Relaxed crystal structures

Sn5SbTe4 (I4/mmm), relaxed in r2SCAN:
{"group": "I4/mmm", "cell": {"a": 4.447, "c": 31.877}, "sites": [["Sn", "2a", 0, 0, 0], ["Sn", "4e", 0, 0, 0.2011], ["Sn", "4e", 0, 0, 0.4031], ["Sb", "2b", 0, 0, 0.5], ["Te", "4e", 0, 0, 0.1], ["Te", "4e", 0, 0, 0.2999]]}

Au5Sn4Sb (R-3m), relaxed in r2SCAN:
{"group": "R-3m", "cell": {"a": 4.104, "c": 47.374}, "sites": [["Au", "3a", 0, 0, 0], ["Au", "6c", 0, 0, 0.2002], ["Au", "6c", 0, 0, 0.3997], ["Sn", "6c", 0, 0, 0.1002], ["Sn", "6c", 0, 0, 0.3002], ["Sb", "3b", 0, 0, 0.5]]}

Y5SbSe4 (Immm), relaxed in r2SCAN:
{"group": "Immm", "cell": {"a": 4.148, "b": 5.869, "c": 20.628}, "sites": [["Y", "2a", 0, 0, 0], ["Y", "4i", 0, 0, 0.1997], ["Y", "4i", 0, 0, 0.3941], ["Sb", "2d", 0.5, 0, 0.5], ["Se", "4j", 0.5, 0, 0.101], ["Se", "4j", 0.5, 0, 0.297]]}

Y5SbTe4 (I4/mmm), relaxed in r2SCAN:
{"group": "I4/mmm", "cell": {"a": 4.321, "c": 31.67}, "sites": [["Y", "2a", 0, 0, 0], ["Y", "4e", 0, 0, 0.2103], ["Y", "4e", 0, 0, 0.4065], ["Sb", "2b", 0, 0, 0.5], ["Te", "4e", 0, 0, 0.1029], ["Te", "4e", 0, 0, 0.3072]]}
